Relaxed point defects in BaCaO4 (P21/c)

Each is one defect in a periodic cell, named by the atoms that it adds and removes. Nearby atoms may have rearranged, and its site needn't be the most stable one. Unless it was free, the lattice is the bulk crystal's, which may come from another functional.

Ba in place of one O atom (Ba17Ca16O63, charge -1, atomic moments summing to 2.6 μB), relaxed in r2SCAN:
96
Lattice="0.1482 7.5233 -7.4065 0.1482 -7.5233 -7.4065 -12.5832 0 0.0244" pbc="T T T"
O -11.524 0.847 -13.94
O -9.338 1.196 -13.561
O -7.016 -0.552 -12.427
Ca -4.675 -0.359 -12.219
O -2.327 -0.988 -12.07
Ba -10.587 -0.892 -12.065
O -0.829 -0.926 -12.062
Ba -11.035 2.685 -12.058
O -2.425 2.757 -12.079
O -0.949 2.782 -12.064
O -7.961 -1.429 -11.655
O -6.927 2.612 -10.735
O -4.172 -2.434 -10.55
O -4.161 1.281 -10.518
Ca -7.471 0.527 -10.325
O -9.969 4.451 -10.25
Ba -1.504 -2.847 -10.234
Ba -1.577 0.876 -10.201
O -9.926 0.995 -10.189
Ca -7.508 -3.275 -10.101
O -11.359 -2.851 -10.144
O -9.866 -2.848 -10.111
O -11.421 0.882 -10.144
O -11.454 4.586 -10.103
O -5.18 0.407 -9.874
O -5.177 -3.292 -9.826
O -5.016 4.377 -9.792
Ca -7.472 4.51 -9.68
O -7.032 -5.331 -8.887
O -7.061 -1.277 -8.682
Ca -4.694 -1.401 -8.465
O -2.419 -4.681 -8.412
O -2.344 -1.009 -8.388
Ca -4.728 2.408 -8.45
O -2.372 2.777 -8.36
O -0.878 2.763 -8.355
O -0.845 6.513 -8.392
O -0.923 -4.704 -8.323
O -0.852 -1.012 -8.341
Ba -10.697 -0.945 -8.34
Ba -10.694 2.767 -8.258
Ca -4.62 6.184 -8.346
Ba -10.805 6.535 -8.263
Ca -4.783 -5.159 -8.247
Ba -10.675 -4.81 -8.236
O -7.935 -0.157 -8.157
O -7.958 -4.451 -8.105
O -8.2 6.215 -8.091
O -8.195 3.184 -7.871
O -6.729 3.387 -7.752
Ca -7.437 -6.86 -7.107
O -4.298 -7.042 -6.943
O -4.234 0.385 -6.897
O -4.422 -3.107 -6.771
O -4.227 4.367 -6.79
Ba -1.718 -6.641 -6.554
Ba -1.736 -2.852 -6.501
O -11.465 -2.791 -6.512
Ca -7.621 -1.579 -6.475
Ba -1.609 0.887 -6.514
Ba -1.608 4.673 -6.501
O -9.967 -2.858 -6.443
O -9.895 0.801 -6.364
O -11.398 0.863 -6.423
Ca -7.457 1.606 -6.41
O -11.524 4.674 -6.387
O -10.033 4.669 -6.379
O -5.051 1.497 -6.323
Ca -7.585 4.916 -6.237
O -5.262 5.222 -6.125
O -5.817 -5.738 -6.005
O -5.594 -2.561 -6.006
Ba -7.927 -4.323 -5.438
O -6.912 -0.084 -5.105
O -6.987 3.227 -4.761
O -0.909 -0.979 -4.656
O -2.401 -0.945 -4.675
Ca -4.759 -0.505 -4.699
O -2.392 2.785 -4.683
O -0.905 2.779 -4.652
Ca -4.694 3.276 -4.659
Ba -10.816 2.776 -4.561
Ba -10.771 -1.056 -4.529
Ca -4.878 -4.313 -4.421
O -8.217 2.529 -4.308
O -8.151 -1.749 -4.208
O -4.237 -2.308 -3.203
O -4.291 1.34 -3.239
Ca -7.634 0.512 -3.104
Ba -1.712 -2.855 -2.814
Ba -1.703 0.924 -2.805
O -9.982 0.846 -2.666
O -11.479 0.864 -2.745
O -5.312 0.512 -2.517
O -7.046 -0.906 -1.285
O -2.473 -1.017 -1.009

Ba in place of one O atom (Ba17Ca16O63, charge -3, atomic moments summing to 0.9 μB), loosely relaxed in r2SCAN:
96
Lattice="0.1482 7.5233 -7.4065 0.1482 -7.5233 -7.4065 -12.5832 0 0.0244" pbc="T T T"
O -11.518 0.787 -13.954
O -9.383 1.22 -13.488
Ca -4.729 -0.101 -12.483
O -7.075 -0.495 -12.417
O -2.325 -1.038 -12.059
O -0.82 -0.962 -12.065
Ba -10.59 -0.923 -12.059
O -2.446 2.694 -12.146
O -0.969 2.718 -12.118
Ba -11.063 2.644 -12.042
O -7.967 -1.415 -11.622
O -4.179 1.29 -10.609
O -6.938 2.612 -10.62
O -4.153 -2.551 -10.431
Ca -7.441 0.507 -10.295
Ba -1.492 -2.868 -10.232
Ba -1.617 0.843 -10.236
O -9.939 0.963 -10.163
O -10.052 4.386 -10.215
O -11.359 -2.87 -10.124
O -9.865 -2.864 -10.104
O -11.435 0.837 -10.112
Ca -7.5 -3.302 -10.045
O -11.535 4.471 -10.028
O -5.139 0.394 -9.899
O -5.063 4.44 -9.889
O -5.184 -3.381 -9.713
Ca -7.525 4.578 -9.688
O -7.056 -5.351 -8.905
Ca -4.813 2.476 -8.657
O -7.093 -1.294 -8.592
Ca -4.719 -1.421 -8.454
O -0.759 6.422 -8.484
O -2.4 -4.67 -8.427
O -2.332 -1.028 -8.403
O -0.838 -1.004 -8.352
O -0.919 2.73 -8.389
O -2.417 2.77 -8.425
Ca -4.588 6.216 -8.369
O -0.902 -4.724 -8.335
Ba -10.656 -0.986 -8.295
Ba -10.792 6.466 -8.28
Ba -10.709 -4.847 -8.234
Ba -10.672 2.72 -8.215
Ca -4.816 -5.246 -8.062
O -8.029 -4.528 -8.107
O -7.927 -0.125 -8.104
O -8.208 6.265 -8.075
O -8.18 3.283 -7.818
O -6.708 3.509 -7.754
O -4.067 -7.13 -7.081
Ca -7.541 -6.761 -7.114
O -4.3 0.297 -6.882
O -4.255 4.435 -6.764
O -4.406 -3.067 -6.688
Ba -1.691 -6.723 -6.624
Ba -1.724 -2.871 -6.52
O -11.557 -2.84 -6.504
Ba -1.744 0.9 -6.543
O -4.765 1.679 -6.528
Ba -1.629 4.661 -6.533
O -10.061 -2.913 -6.435
O -11.418 0.825 -6.402
Ca -7.26 1.719 -6.432
O -11.542 4.648 -6.367
O -10.047 4.647 -6.371
O -9.908 0.767 -6.323
Ca -7.539 -1.381 -6.237
Ca -7.567 4.996 -6.215
O -5.262 5.295 -6.066
O -5.973 -5.626 -5.975
O -5.595 -2.52 -5.963
Ba -7.989 -4.254 -5.357
O -6.694 0.177 -5.134
O -2.384 -0.965 -4.691
O -0.893 -0.967 -4.686
Ca -4.706 -0.509 -4.683
O -2.373 2.795 -4.679
O -0.885 2.767 -4.663
O -6.976 3.318 -4.737
Ba -10.781 2.744 -4.553
Ca -4.691 3.289 -4.635
Ca -4.911 -4.275 -4.494
Ba -10.744 -1.133 -4.491
O -8.197 2.576 -4.332
O -8.256 -1.823 -4.154
O -4.257 1.33 -3.296
O -4.193 -2.292 -3.222
Ca -7.597 0.441 -3.196
Ba -1.704 -2.913 -2.876
Ba -1.718 0.906 -2.802
O -11.489 0.836 -2.749
O -9.99 0.835 -2.654
O -5.275 0.546 -2.522
O -7.041 -0.86 -1.244
O -2.385 -1.117 -1.102

Ca in place of one O atom (Ba16Ca17O63, charge +2), relaxed in r2SCAN:
96
Lattice="0.1482 7.5233 -7.4065 0.1482 -7.5233 -7.4065 -12.5832 0 0.0244" pbc="T T T"
O -4.276 0.788 -14.005
O -9.77 0.938 -13.843
O -2.274 -0.923 -12.119
O -0.783 -0.94 -12.086
O -6.965 -0.113 -12.146
Ba -10.606 -0.946 -12.025
Ca -4.581 -0.62 -12.044
O -7.789 -1.308 -11.733
Ca -6.225 1.969 -11.193
O -4.174 -2.428 -10.562
O -4.173 1.194 -10.498
O -11.31 -2.798 -10.165
Ba -1.524 -2.801 -10.23
O -11.285 0.927 -10.183
Ba -1.449 0.956 -10.227
Ca -7.517 -3.365 -10.12
O -9.814 -2.753 -10.138
O -9.801 0.893 -10.113
O -5.291 3.991 -10.149
Ca -7.631 4.452 -10.107
O -11.351 4.701 -10.146
O -9.873 4.738 -10.06
O -5.209 -3.268 -9.886
Ca -7.737 0.032 -9.827
O -5.251 0.399 -9.81
O -7.049 2.201 -8.921
O -6.992 -5.206 -8.665
O -6.968 6.132 -8.621
O -7.048 -1.577 -8.465
Ca -4.678 -5.084 -8.39
O -2.349 -4.69 -8.364
O -0.857 -4.711 -8.385
Ca -4.683 -1.373 -8.367
O -2.337 -0.91 -8.402
O -0.846 -0.912 -8.38
O -2.364 2.829 -8.415
Ba -10.706 -4.679 -8.303
Ca -4.689 2.381 -8.313
Ba -10.691 2.812 -8.297
O -0.871 2.806 -8.34
Ca -4.676 6.228 -8.337
Ba -10.726 6.616 -8.276
Ba -10.757 -0.948 -8.246
O -7.925 3.107 -8.093
O -8.025 -4.343 -7.999
O -8.015 6.938 -7.922
O -8.044 -0.703 -7.737
O -4.172 -3.126 -6.942
O -4.321 4.331 -6.921
O -4.279 0.558 -6.848
Ca -7.666 -6.147 -6.593
Ba -1.462 -2.791 -6.56
Ba -1.57 -6.54 -6.494
O -9.964 -2.789 -6.465
Ba -1.617 0.945 -6.517
O -11.393 4.69 -6.467
Ba -1.604 4.696 -6.529
Ca -7.601 5.054 -6.482
O -11.405 -6.523 -6.424
O -11.446 -2.824 -6.429
O -11.438 0.965 -6.436
O -9.946 0.96 -6.431
Ca -7.627 1.315 -6.367
O -9.9 4.681 -6.441
Ca -7.622 -2.555 -6.269
O -5.215 -2.326 -6.191
O -5.304 1.443 -6.197
O -5.284 5.205 -6.174
O -5.4 -5.774 -5.956
O -7.134 3.266 -4.956
O -7.056 -0.477 -4.868
O -7.845 -4.371 -4.785
Ca -4.337 -3.906 -4.847
O -2.297 -4.636 -4.656
O -2.466 -1.02 -4.674
Ca -4.768 -0.418 -4.675
O -2.448 2.846 -4.698
O -0.954 2.849 -4.662
Ca -4.789 3.269 -4.675
Ba -10.562 -4.668 -4.601
O -0.818 -4.647 -4.634
Ba -10.768 -0.933 -4.58
O -0.974 -0.92 -4.645
Ba -10.767 2.817 -4.575
O -8.12 -1.3 -4.224
O -8.111 2.377 -4.243
O -4.343 1.394 -3.167
O -4.433 -2.45 -3.052
Ba -1.597 -2.783 -2.763
Ba -1.692 0.969 -2.821
Ca -7.654 0.502 -2.728
O -11.511 0.933 -2.746
O -10.016 0.942 -2.701
O -5.292 0.506 -2.417
O -2.547 -0.888 -0.943
O -1.056 -0.891 -0.911

Ca in place of one O atom (Ba16Ca17O63, charge -2), relaxed in r2SCAN:
96
Lattice="0.1482 7.5233 -7.4065 0.1482 -7.5233 -7.4065 -12.5832 0 0.0244" pbc="T T T"
Ba -2.571 0.994 -13.595
O -5.093 1.189 -13.167
O -0.109 -0.527 -12.67
O -7.131 -0.507 -12.369
O -2.708 -1.055 -12.025
Ba -10.317 -0.893 -11.987
O -2.582 2.973 -11.803
Ca -4.841 -0.742 -11.74
O -7.736 2.285 -11.559
O -7.721 -1.515 -11.455
Ba -1.279 0.95 -10.621
O -4.203 -2.601 -10.43
O -4.268 1.276 -10.438
Ba -1.545 -2.688 -10.262
O -11.34 -2.77 -10.168
O -11.21 0.969 -10.154
O -11.308 4.676 -10.158
Ba -1.651 4.667 -10.175
Ca -7.562 -3.313 -10.073
O -9.851 -2.816 -10.098
Ca -7.499 4.203 -10.08
O -9.811 4.714 -10.103
Ca -7.473 0.471 -10.001
O -9.729 0.981 -10.035
O -5.363 -3.241 -9.764
O -5.202 4.233 -9.782
O -5.22 0.369 -9.692
O -7.024 6.055 -8.656
O -7.086 -5.175 -8.619
Ca -4.726 -5.04 -8.586
O -6.969 2.353 -8.565
O -7.022 -1.41 -8.519
O -0.828 2.744 -8.458
O -2.365 -4.72 -8.438
O -2.307 -0.966 -8.371
O -0.814 -0.974 -8.358
Ca -4.602 2.332 -8.366
O -0.877 -4.883 -8.332
Ba -10.585 -4.566 -8.258
Ca -4.628 -1.419 -8.273
Ba -10.704 -0.876 -8.28
Ba -10.713 2.819 -8.269
Ca -4.738 6.135 -8.334
Ba -10.512 6.491 -8.296
O -2.3 2.91 -8.245
O -8.003 -4.251 -7.881
O -8.023 -0.497 -7.859
O -8.023 3.204 -7.915
O -7.988 6.95 -7.948
O -5.151 -6.833 -7.169
O -4.315 -3.353 -6.866
O -4.225 4.315 -6.852
O -4.218 0.513 -6.811
Ca -12.403 -6.617 -6.731
O -10.121 -6.551 -6.574
Ba -1.569 0.924 -6.595
Ca -7.538 -6.2 -6.448
O -11.349 -2.687 -6.444
O -9.86 -2.674 -6.431
Ca -7.566 -2.328 -6.38
O -11.424 0.972 -6.397
O -9.931 0.964 -6.375
Ca -7.572 1.389 -6.386
O -9.8 4.626 -6.4
O -11.287 4.702 -6.426
Ba -1.514 4.982 -6.359
Ca -7.542 5.087 -6.404
Ba -1.524 -3.079 -6.349
O -5.244 1.393 -6.163
O -5.283 5.137 -6.173
O -5.216 -2.382 -6.146
O -0.243 -5.095 -5.386
O -7.231 -4.128 -4.905
O -7.065 -0.463 -4.888
O -7.054 3.223 -4.904
Ca -4.695 3.274 -4.759
O -2.408 -0.946 -4.687
Ca -4.728 -0.495 -4.671
O -2.378 2.858 -4.698
O -0.89 2.861 -4.67
Ba -10.501 -4.664 -4.609
Ca -4.868 -4.231 -4.552
O -0.918 -0.96 -4.627
Ba -10.792 -0.912 -4.549
Ba -10.786 2.835 -4.546
O -8.105 -1.302 -4.196
O -8.103 2.398 -4.212
O -4.332 1.414 -3.244
O -4.466 -2.305 -3.078
Ba -1.687 0.964 -2.86
Ca -7.631 0.488 -2.704
O -9.985 0.973 -2.684
O -11.474 0.943 -2.553
O -5.302 0.54 -2.507
O -2.553 -0.823 -0.95
O -1.053 -0.725 -0.89

Ca in place of one O atom (Ba16Ca17O63, charge -4), loosely relaxed in r2SCAN:
96
Lattice="0.1482 7.5233 -7.4065 0.1482 -7.5233 -7.4065 -12.5832 0 0.0244" pbc="T T T"
O -11.23 0.892 -13.783
O -9.721 0.894 -13.697
O -6.14 1.797 -12.751
O -7.19 -0.565 -12.326
Ca -4.83 -0.179 -12.315
O -2.314 -1.038 -12.108
O -0.811 -0.966 -12.127
O -2.362 2.718 -12.062
O -0.879 2.69 -12.066
Ba -10.648 -1.02 -11.916
Ba -10.772 2.792 -11.884
O -8.06 -1.51 -11.544
O -8.389 2.797 -11.101
O -4.163 -2.409 -10.585
O -4.091 1.319 -10.583
Ca -7.526 0.899 -10.451
Ba -1.489 -2.844 -10.215
Ba -1.506 0.844 -10.224
O -11.388 -2.944 -10.088
O -9.894 -2.929 -10.11
O -11.486 0.837 -10.119
O -10.013 0.637 -9.969
O -5.3 4.232 -10.01
O -10.13 4.729 -9.956
Ca -7.49 -3.268 -9.947
O -5.21 0.565 -9.931
O -11.6 4.558 -9.899
O -5.106 -3.312 -9.827
Ca -7.709 4.556 -9.82
O -6.946 -5.45 -8.853
O -6.962 -1.304 -8.642
Ca -4.636 2.505 -8.584
O -6.927 2.613 -8.56
Ca -4.699 -1.336 -8.529
Ca -4.683 -5.266 -8.434
O -0.899 -4.78 -8.381
O -2.394 -4.721 -8.449
O -2.36 -1.031 -8.408
O -0.866 -0.983 -8.364
O -0.869 2.731 -8.351
O -2.357 2.78 -8.418
O -0.823 6.542 -8.364
O -7.877 -0.162 -8.3
Ba -10.584 2.672 -8.273
Ca -4.64 6.253 -8.325
Ba -10.781 6.587 -8.25
Ba -10.637 -1.148 -8.115
Ba -10.609 -4.585 -8.02
O -7.84 -4.588 -7.98
O -8.192 6.316 -8.009
O -8.005 3.355 -7.831
O -4.282 -6.976 -6.975
Ca -7.442 -6.74 -6.994
O -4.308 0.34 -6.882
O -4.537 -3.116 -6.755
O -4.29 4.41 -6.838
O -9.179 -2.785 -6.726
Ba -1.77 -6.653 -6.58
Ba -1.585 4.657 -6.558
Ba -1.617 -2.889 -6.511
Ba -1.724 0.875 -6.539
Ca -7.19 1.723 -6.469
O -4.675 1.733 -6.471
O -11.359 0.859 -6.414
O -11.49 4.59 -6.391
O -10.004 4.633 -6.375
O -11.813 -2.996 -6.268
Ca -7.556 -1.302 -6.349
O -9.848 0.822 -6.304
O -5.358 5.26 -6.205
Ca -7.701 5.002 -6.15
O -5.651 -2.582 -5.88
Ca -7.683 -3.95 -5.522
O -6.627 0.254 -5.116
O -6.922 3.347 -4.777
Ba -10.681 -1.268 -4.653
O -0.944 -0.921 -4.668
O -2.367 2.817 -4.67
O -0.879 2.81 -4.683
Ca -4.672 3.288 -4.655
Ca -4.721 -4.323 -4.646
O -2.438 -0.964 -4.647
Ca -4.733 -0.595 -4.649
Ba -10.754 2.682 -4.512
O -8.141 2.636 -4.319
O -8.191 -1.697 -4.161
Ca -7.621 0.411 -3.205
O -4.218 1.339 -3.249
O -4.301 -2.463 -3.103
Ba -1.67 -2.869 -2.858
O -11.456 0.779 -2.8
Ba -1.594 0.908 -2.828
O -9.977 0.938 -2.577
O -5.206 0.457 -2.544
O -7.038 -0.886 -1.235
O -2.45 -1.037 -1.068

Ca in place of one O atom (Ba16Ca17O63, charge -1, atomic moments summing to 0.9 μB), relaxed in r2SCAN:
96
Lattice="0.1482 7.5233 -7.4065 0.1482 -7.5233 -7.4065 -12.5832 0 0.0244" pbc="T T T"
Ca 0.271 0.733 -14.043
Ba -2.585 1.164 -13.657
O -5.073 1.177 -13.14
O -0.385 -0.724 -12.391
O -7.014 -0.53 -12.283
O -2.554 -0.963 -12.093
Ba -10.398 -0.933 -11.926
Ca -4.748 -0.712 -11.731
O -7.74 2.277 -11.569
O -7.868 -1.474 -11.511
Ba -1.354 1.083 -10.516
O -4.086 -2.569 -10.442
O -4.251 1.285 -10.446
Ba -1.444 -2.67 -10.288
O -11.311 4.656 -10.18
Ca -7.557 -3.292 -10.088
O -9.845 -2.852 -10.08
O -11.329 -2.826 -10.136
O -11.23 0.959 -10.126
Ca -7.506 4.213 -10.085
O -9.815 4.673 -10.136
Ca -7.471 0.47 -10.013
O -9.745 0.969 -10.028
O -5.325 -3.184 -9.918
O -5.21 4.248 -9.773
O -5.2 0.375 -9.701
O -7.072 -5.148 -8.653
Ca -4.738 -4.984 -8.655
O -6.986 2.361 -8.569
O -7.043 6.078 -8.643
O -2.333 -4.688 -8.474
O -6.998 -1.421 -8.55
O -2.287 -0.981 -8.377
Ca -4.63 2.347 -8.359
O -0.825 2.841 -8.376
Ba -10.458 6.485 -8.359
Ca -4.61 -1.409 -8.269
O -0.796 -0.97 -8.338
Ba -10.682 -0.899 -8.272
Ba -10.704 2.834 -8.267
O -2.315 2.824 -8.337
Ca -4.759 6.171 -8.335
O -0.88 -4.982 -8.23
Ba -10.593 -4.63 -8.241
O -8.009 -4.273 -7.881
O -8.003 -0.52 -7.879
O -8.028 3.222 -7.912
O -7.973 6.989 -7.91
O -5.16 -6.761 -7.174
O -4.316 -3.364 -6.909
O -4.216 0.518 -6.816
O -4.251 4.323 -6.845
Ba -1.559 0.9 -6.577
O -10.231 -6.657 -6.537
O -11.352 -2.733 -6.452
Ba -1.575 4.83 -6.461
Ca -7.469 -6.197 -6.439
Ba -1.49 -3.075 -6.354
O -9.863 -2.713 -6.438
Ca -7.556 -2.338 -6.392
O -11.414 0.964 -6.414
O -9.921 0.958 -6.393
Ca -7.569 1.387 -6.401
O -9.844 4.667 -6.4
O -11.329 4.797 -6.438
Ca -7.546 5.112 -6.386
O -5.201 -2.396 -6.162
O -5.241 1.4 -6.168
O -5.247 5.197 -6.136
O -0.279 -5.233 -5.316
O -7.223 -4.141 -4.913
O -7.063 -0.463 -4.9
O -7.057 3.245 -4.928
O -2.401 -0.931 -4.696
Ca -4.731 -0.495 -4.68
O -0.882 2.848 -4.677
O -2.372 2.856 -4.702
Ca -4.709 3.271 -4.744
Ba -10.514 -4.691 -4.617
O -0.911 -0.963 -4.631
Ba -10.775 -0.937 -4.566
Ba -10.776 2.83 -4.574
Ca -4.877 -4.192 -4.539
O -2.733 -4.473 -4.412
O -8.097 -1.307 -4.204
O -8.097 2.411 -4.236
O -4.311 1.41 -3.255
O -4.486 -2.279 -3.069
Ba -1.824 -2.791 -2.777
Ba -1.658 0.972 -2.84
Ca -7.627 0.501 -2.719
O -9.972 0.979 -2.714
O -11.462 0.933 -2.614
O -5.3 0.562 -2.512
O -2.57 -0.813 -0.925
O -1.074 -0.733 -0.813

Ca in place of one O atom (Ba16Ca17O63, charge -3, atomic moments summing to 0.9 μB), relaxed in r2SCAN:
96
Lattice="0.1482 7.5233 -7.4065 0.1482 -7.5233 -7.4065 -12.5832 0 0.0244" pbc="T T T"
O -11.229 0.894 -13.78
O -9.721 0.89 -13.734
O -6.066 1.824 -12.901
Ca -4.812 -0.176 -12.354
O -7.174 -0.544 -12.346
O -2.305 -1.025 -12.098
O -0.801 -0.971 -12.117
O -0.823 2.73 -12.095
Ba -10.642 -1.02 -11.93
Ba -10.679 2.788 -11.875
O -8.039 -1.472 -11.541
O -8.29 2.774 -11.15
O -4.185 -2.41 -10.572
O -4.1 1.319 -10.595
Ca -7.535 0.859 -10.403
Ba -1.506 -2.838 -10.224
Ba -1.51 0.863 -10.243
O -11.38 -2.925 -10.096
O -9.885 -2.924 -10.093
O -11.481 0.833 -10.106
Ca -7.486 -3.276 -9.986
O -9.997 0.721 -10.03
O -5.29 4.241 -10.013
O -5.223 0.568 -9.948
O -11.584 4.563 -9.947
O -10.109 4.664 -9.925
O -5.114 -3.324 -9.807
Ca -7.692 4.541 -9.827
O -6.989 -5.38 -8.82
O -7.032 -1.381 -8.571
Ca -4.638 2.506 -8.58
O -6.932 2.592 -8.563
Ca -4.734 -1.34 -8.522
Ca -4.697 -5.27 -8.368
O -2.384 -4.686 -8.414
O -0.889 -4.75 -8.36
O -2.358 -1.023 -8.407
O -0.863 -0.981 -8.356
O -2.356 2.776 -8.432
O -0.87 2.727 -8.343
Ca -4.631 6.243 -8.337
Ba -10.649 -1.083 -8.167
O -7.911 -0.203 -8.247
Ba -10.631 2.679 -8.231
Ba -10.774 6.549 -8.235
Ba -10.653 -4.686 -8.131
O -7.929 -4.574 -7.963
O -8.187 6.281 -8.024
O -8.02 3.328 -7.839
O -4.211 -7.013 -6.996
Ca -7.494 -6.763 -7.009
O -4.341 0.32 -6.892
O -4.29 4.392 -6.849
O -4.515 -3.093 -6.738
Ba -1.736 -6.664 -6.578
O -9.43 -2.845 -6.575
Ba -1.6 4.658 -6.551
Ba -1.599 -2.866 -6.516
Ba -1.768 0.894 -6.532
Ca -7.175 1.712 -6.474
O -4.653 1.716 -6.458
O -11.643 -2.928 -6.357
O -11.376 0.833 -6.382
O -11.488 4.599 -6.398
O -10.002 4.633 -6.359
Ca -7.623 -1.313 -6.272
O -9.862 0.796 -6.307
O -5.355 5.243 -6.213
Ca -7.691 4.992 -6.149
O -5.653 -2.574 -5.883
Ca -7.637 -4.005 -5.576
O -6.644 0.223 -5.127
O -6.917 3.335 -4.771
O -2.458 -4.769 -4.691
O -2.423 -0.98 -4.658
O -0.929 -0.931 -4.675
O -2.366 2.825 -4.66
O -0.879 2.808 -4.674
Ca -4.689 -4.314 -4.642
Ca -4.73 -0.586 -4.647
Ca -4.665 3.287 -4.642
Ba -10.704 -1.185 -4.538
Ba -10.76 2.699 -4.535
O -8.152 2.635 -4.343
O -8.237 -1.667 -4.131
Ca -7.613 0.427 -3.199
O -4.226 1.335 -3.233
O -4.292 -2.455 -3.109
Ba -1.662 -2.877 -2.85
Ba -1.622 0.919 -2.826
O -11.474 0.856 -2.719
O -9.976 0.893 -2.62
O -5.242 0.482 -2.532
O -7.039 -0.862 -1.233
O -2.427 -1.039 -1.077
O -0.948 -0.993 -0.975

O in place of one Ba atom (Ba15Ca16O65, charge -2), relaxed in r2SCAN:
96
Lattice="0.1482 7.5233 -7.4065 0.1482 -7.5233 -7.4065 -12.5832 0 0.0244" pbc="T T T"
O -9.816 0.965 -13.823
O -6.971 -0.439 -12.328
O -2.323 -0.935 -12.097
O -0.832 -0.916 -12.067
Ca -4.65 -0.475 -12.086
Ba -10.68 -0.92 -11.937
Ba -10.632 2.793 -11.82
O -7.949 2.417 -11.668
O -7.941 -1.329 -11.601
O -4.199 -2.422 -10.578
O -4.199 1.347 -10.573
Ba -1.509 -2.822 -10.253
O -11.369 -2.879 -10.184
O -9.888 0.842 -10.207
O -11.376 0.902 -10.156
Ba -1.485 0.974 -10.208
Ca -7.591 4.282 -10.199
Ba -1.49 4.683 -10.198
Ca -7.567 -3.271 -10.13
O -9.877 -2.848 -10.137
Ca -7.595 0.528 -10.104
O -11.356 4.642 -10.083
O -5.215 -3.295 -9.893
O -5.218 0.477 -9.885
O -5.212 4.255 -9.904
O -6.953 2.428 -8.736
O -7.04 -5.167 -8.645
O -7.024 -1.431 -8.645
O -7.039 6.114 -8.649
Ca -4.727 -5.158 -8.398
O -2.392 -4.699 -8.405
O -0.899 -4.71 -8.368
Ca -4.721 -1.389 -8.401
O -0.883 -0.977 -8.381
O -2.377 -0.94 -8.403
Ca -4.677 2.369 -8.39
O -2.426 2.816 -8.373
O -0.931 2.812 -8.353
Ca -4.721 6.127 -8.401
Ba -10.707 -4.698 -8.307
Ba -10.677 -0.797 -8.268
Ba -10.686 6.478 -8.294
O -7.873 3.369 -7.979
O -8.037 -4.289 -7.944
O -7.99 -0.526 -7.942
O -9.029 2.654 -7.587
O -4.282 -6.982 -6.876
O -4.28 -3.224 -6.877
O -4.26 0.526 -6.864
O -4.277 4.328 -6.859
O -11.457 -6.558 -6.45
Ba -1.611 -6.591 -6.528
O -11.459 -2.841 -6.465
Ba -1.607 -2.827 -6.523
Ba -1.533 0.938 -6.536
Ba -1.542 4.69 -6.548
Ca -7.647 -6.119 -6.424
O -9.966 -2.855 -6.412
Ca -7.654 -2.369 -6.431
Ca -7.671 1.317 -6.379
O -11.428 4.826 -6.398
Ca -7.662 5.221 -6.357
O -11.44 0.789 -6.336
O -9.952 4.991 -6.282
O -5.293 -6.108 -6.183
O -5.295 -2.356 -6.183
O -9.962 0.609 -6.189
O -5.288 1.405 -6.199
O -5.304 5.192 -6.175
O -7.106 -4.22 -4.959
O -7.117 3.303 -4.958
O -7.103 -0.509 -4.921
Ba -10.669 2.811 -4.876
O -2.457 -4.704 -4.68
O -0.963 -4.69 -4.682
Ca -4.79 -4.241 -4.681
O -2.47 -0.951 -4.686
Ca -4.784 -0.489 -4.692
O -2.446 2.826 -4.722
O -0.949 2.833 -4.663
Ca -4.798 3.282 -4.712
O -0.981 -0.958 -4.65
Ba -10.861 -1.037 -4.502
O -8.129 -1.36 -4.237
O -8.056 2.391 -4.22
O -4.327 -2.405 -3.175
O -4.354 1.351 -3.178
O -11.518 0.972 -2.772
Ba -1.666 0.951 -2.842
O -10.017 -2.796 -2.737
Ca -7.722 0.485 -2.719
O -10.027 0.938 -2.726
O -5.366 0.478 -2.485
O -2.524 -0.938 -0.991
O -1.029 -0.915 -0.973
O -8.162 -0.513 -0.532
